Relaxed surfaces of Sc4Se3S (Pm-3m)

Miller indices refer to the conventional cell with roughly a = 5.4 Å. A slab's termination, or an adsorbate's site, needn't be the most stable one. Unless it was free, the lattice is the bulk crystal's, which may come from another functional.

A (100) slab (3 S, 12 Sc and 9 Se atoms), relaxed in r2SCAN with the first 8 atoms held:
24
Lattice="5.4021 0 0 0 5.4021 0 0 0 28.4052" pbc="T T F"
S 0 0 12.852
Sc 2.701 0 12.852
Sc 0 2.701 12.852
Se 2.701 2.701 12.852
Sc 0 0 15.553
Se 2.701 0 15.553
Se 0 2.701 15.553
Sc 2.701 2.701 15.553
Se 2.701 2.701 7.151
S 0 0 7.435
Sc 2.701 0 7.657
Sc 0 2.701 7.657
Sc 2.701 2.701 10.006
Sc 0 0 10.142
Se 2.701 0 10.217
Se 0 2.701 10.217
S 0 0 18.139
Se 2.701 2.701 18.17
Sc 2.701 0 18.344
Sc 0 2.701 18.344
Sc 0 0 20.61
Sc 2.701 2.701 20.719
Se 2.701 0 21.167
Se 0 2.701 21.167
